Relaxed crystal structures

Hf2V5Ni3 (P-3m1), relaxed in r2SCAN:
{"group": "P-3m1", "cell": {"a": 4.059, "c": 10.095}, "sites": [["Hf", "2d", "1/3", "2/3", 0.3815], ["V", "1a", 0, 0, 0], ["V", "2d", "1/3", "2/3", 0.0839], ["V", "2d", "1/3", "2/3", 0.8179], ["Ni", "1b", 0, 0, 0.5], ["Ni", "2c", 0, 0, 0.2456]]}

Hf2V5Ni3 (P4/mmm), relaxed in r2SCAN:
{"group": "P4/mmm", "cell": {"a": 3.047, "c": 15.237}, "sites": [["Ni", "1a", 0, 0, 0], ["Hf", "2h", 0.5, 0.5, 0.1088], ["Ni", "2g", 0, 0, 0.2168], ["V", "2h", 0.5, 0.5, 0.3106], ["V", "2g", 0, 0, 0.4041], ["V", "1d", 0.5, 0.5, 0.5]]}

Hf2V5Ni3 (Pmma), relaxed in r2SCAN:
{"group": "Pmma", "cell": {"a": 4.118, "b": 3.095, "c": 22.116}, "sites": [["Ni", "2e", 0.25, 0, 0.9625], ["Hf", "2f", 0.25, 0.5, 0.0623], ["Hf", "2e", 0.25, 0, 0.8394], ["Ni", "2f", 0.25, 0.5, 0.1855], ["Ni", "2f", 0.25, 0.5, 0.7356], ["V", "2e", 0.25, 0, 0.2701], ["V", "2e", 0.25, 0, 0.6423], ["V", "2f", 0.25, 0.5, 0.3586], ["V", "2e", 0.25, 0, 0.4513], ["V", "2f", 0.25, 0.5, 0.5466]]}

Hf2V5Ni3 (P2/m), relaxed in r2SCAN:
{"group": "P2/m", "cell": {"a": 9.424, "b": 4.754, "c": 9.385, "beta": 91.32}, "sites": [["Ni", "1a", 0, 0, 0], ["V", "1h", 0.5, 0.5, 0.5], ["Hf", "2m", 0.4124, 0, 0.3702], ["Hf", "2n", 0.8907, 0.5, 0.1105], ["Hf", "2m", 0.1373, 0, 0.4604], ["V", "2m", 0.4711, 0, 0.1064], ["V", "2n", 0.9649, 0.5, 0.3835], ["V", "2n", 0.6152, 0.5, 0.0351], ["Ni", "2m", 0.7409, 0, 0.0627], ["Ni", "2m", 0.0644, 0, 0.7456], ["Ni", "2n", 0.2511, 0.5, 0.4256], ["Ni", "2n", 0.5658, 0.5, 0.7684], ["V", "4o", 0.1871, 0.2565, 0.1752], ["V", "4o", 0.6853, 0.2522, 0.3076]]}

Hf2V5Ni3 (Cmcm), relaxed in r2SCAN:
{"group": "Cmcm", "cell": {"a": 3.152, "b": 43.263, "c": 4.139}, "sites": [["V", "4c", 0, 0.0239, 0.25], ["V", "4c", 0, 0.4759, 0.25], ["V", "4c", 0, 0.9285, 0.25], ["V", "4c", 0, 0.572, 0.25], ["Ni", "4c", 0, 0.1192, 0.25], ["V", "4c", 0, 0.3855, 0.25], ["Hf", "4c", 0, 0.8344, 0.25], ["Ni", "4c", 0, 0.6712, 0.25], ["Ni", "4c", 0, 0.2868, 0.25], ["Hf", "4c", 0, 0.2248, 0.25]]}

Hf2V5Ni3 (Pmma), relaxed in r2SCAN:
{"group": "Pmma", "cell": {"a": 4.091, "b": 3.065, "c": 22.523}, "sites": [["Ni", "2e", 0.25, 0, 0.9631], ["Hf", "2f", 0.25, 0.5, 0.0618], ["Hf", "2e", 0.25, 0, 0.8399], ["Ni", "2f", 0.25, 0.5, 0.1851], ["V", "2f", 0.25, 0.5, 0.7264], ["V", "2e", 0.25, 0, 0.2713], ["Ni", "2e", 0.25, 0, 0.6366], ["V", "2f", 0.25, 0.5, 0.3629], ["V", "2e", 0.25, 0, 0.4542], ["V", "2f", 0.25, 0.5, 0.545]]}

Hf2V5Ni3 (Pmma), relaxed in r2SCAN:
{"group": "Pmma", "cell": {"a": 4.136, "b": 3.088, "c": 66.069}, "sites": [["Ni", "2e", 0.25, 0, 0.9875], ["Hf", "2f", 0.25, 0.5, 0.0209], ["Hf", "2e", 0.25, 0, 0.9461], ["Ni", "2f", 0.25, 0.5, 0.0623], ["Ni", "2f", 0.25, 0.5, 0.9127], ["Hf", "2e", 0.25, 0, 0.0957], ["Hf", "2f", 0.25, 0.5, 0.8713], ["Ni", "2e", 0.25, 0, 0.1372], ["Ni", "2e", 0.25, 0, 0.8378], ["Hf", "2f", 0.25, 0.5, 0.1704], ["Hf", "2e", 0.25, 0, 0.7967], ["Ni", "2f", 0.25, 0.5, 0.2116], ["Ni", "2f", 0.25, 0.5, 0.762], ["V", "2e", 0.25, 0, 0.2399], ["V", "2f", 0.25, 0.5, 0.2694], ["V", "2e", 0.25, 0, 0.7308], ["V", "2e", 0.25, 0, 0.3003], ["V", "2f", 0.25, 0.5, 0.699], ["V", "2f", 0.25, 0.5, 0.3317], ["V", "2e", 0.25, 0, 0.6681], ["Ni", "2e", 0.25, 0, 0.3622], ["V", "2f", 0.25, 0.5, 0.6378], ["V", "2f", 0.25, 0.5, 0.3926], ["V", "2e", 0.25, 0, 0.6073], ["V", "2e", 0.25, 0, 0.4237], ["V", "2f", 0.25, 0.5, 0.5764], ["Ni", "2f", 0.25, 0.5, 0.4542], ["V", "2e", 0.25, 0, 0.5461], ["V", "2e", 0.25, 0, 0.4848], ["V", "2f", 0.25, 0.5, 0.5155]]}

Hf2V5Ni3 (R-3m), relaxed in r2SCAN:
{"group": "R-3m", "cell": {"a": 4.878, "c": 41.098}, "sites": [["V", "3a", 0, 0, 0], ["Ni", "18h", 0.8297, 0.1703, 0.0478], ["V", "9d", 0.5, 0, 0.5], ["Hf", "6c", 0, 0, 0.3466], ["V", "6c", 0, 0, 0.4119], ["V", "6c", 0, 0, 0.4668], ["Hf", "6c", 0, 0, 0.1039], ["V", "6c", 0, 0, 0.2256]]}

V5Ni (Cmmm), relaxed in r2SCAN:
{"group": "Cmmm", "cell": {"a": 3.003, "b": 12.25, "c": 4.179}, "sites": [["Ni", "2a", 0, 0, 0], ["V", "2c", 0.5, 0, 0.5], ["V", "4i", 0, 0.3343, 0], ["V", "4j", 0, 0.1665, 0.5]]}

V5Ni (Cmcm), relaxed in r2SCAN:
{"group": "Cmcm", "cell": {"a": 3.009, "b": 12.241, "c": 8.3}, "sites": [["Ni", "4c", 0, 0.1656, 0.25], ["V", "4a", 0, 0, 0], ["V", "4c", 0, 0.4987, 0.25], ["V", "4c", 0, 0.8317, 0.25], ["V", "8f", 0, 0.6659, 0.5038]]}

Hf2V5Ni3 (Pmma), relaxed in r2SCAN:
{"group": "Pmma", "cell": {"a": 3.99, "b": 3.156, "c": 44.635}, "sites": [["Hf", "2e", 0.25, 0, 0.0312], ["Hf", "2e", 0.25, 0, 0.8076], ["Hf", "2f", 0.25, 0.5, 0.1433], ["Hf", "2f", 0.25, 0.5, 0.9194], ["V", "2e", 0.25, 0, 0.3304], ["V", "2e", 0.25, 0, 0.4278], ["V", "2e", 0.25, 0, 0.524], ["V", "2e", 0.25, 0, 0.6209], ["V", "2e", 0.25, 0, 0.7159], ["V", "2f", 0.25, 0.5, 0.2842], ["V", "2f", 0.25, 0.5, 0.3788], ["V", "2f", 0.25, 0.5, 0.4761], ["V", "2f", 0.25, 0.5, 0.5723], ["V", "2f", 0.25, 0.5, 0.6691], ["Ni", "2e", 0.25, 0, 0.0931], ["Ni", "2e", 0.25, 0, 0.2426], ["Ni", "2e", 0.25, 0, 0.8697], ["Ni", "2f", 0.25, 0.5, 0.2031], ["Ni", "2f", 0.25, 0.5, 0.7591], ["Ni", "2f", 0.25, 0.5, 0.9813]]}

HfNi (Pm-3m), relaxed in r2SCAN:
{"group": "Pm-3m", "cell": {"a": 3.16}, "sites": [["Hf", "1a", 0, 0, 0], ["Ni", "1b", 0.5, 0.5, 0.5]]}

Hf2V5Ni3 (P21/m), relaxed in r2SCAN:
{"group": "P2_1/m", "cell": {"a": 5.187, "b": 4.156, "c": 26.144, "beta": 90.66}, "sites": [["Hf", "2e", 0.0803, 0.25, 0.1533], ["Hf", "2e", 0.3939, 0.25, 0.8129], ["Hf", "2e", 0.632, 0.25, 0.9255], ["Hf", "2e", 0.8563, 0.25, 0.0391], ["V", "2e", 0.0799, 0.25, 0.3428], ["V", "2e", 0.0863, 0.25, 0.615], ["V", "2e", 0.2469, 0.25, 0.4338], ["V", "2e", 0.2551, 0.25, 0.7069], ["V", "2e", 0.3958, 0.25, 0.2488], ["V", "2e", 0.406, 0.25, 0.5226], ["V", "2e", 0.5737, 0.25, 0.341], ["V", "2e", 0.5813, 0.25, 0.613], ["V", "2e", 0.7444, 0.25, 0.4335], ["V", "2e", 0.7444, 0.25, 0.7046], ["Ni", "2e", 0.1268, 0.25, 0.897], ["Ni", "2e", 0.3531, 0.25, 0.0106], ["Ni", "2e", 0.5792, 0.25, 0.1239], ["Ni", "2e", 0.8963, 0.25, 0.2516], ["Ni", "2e", 0.9109, 0.25, 0.5242], ["Ni", "2e", 0.9003, 0.25, 0.7889]]}
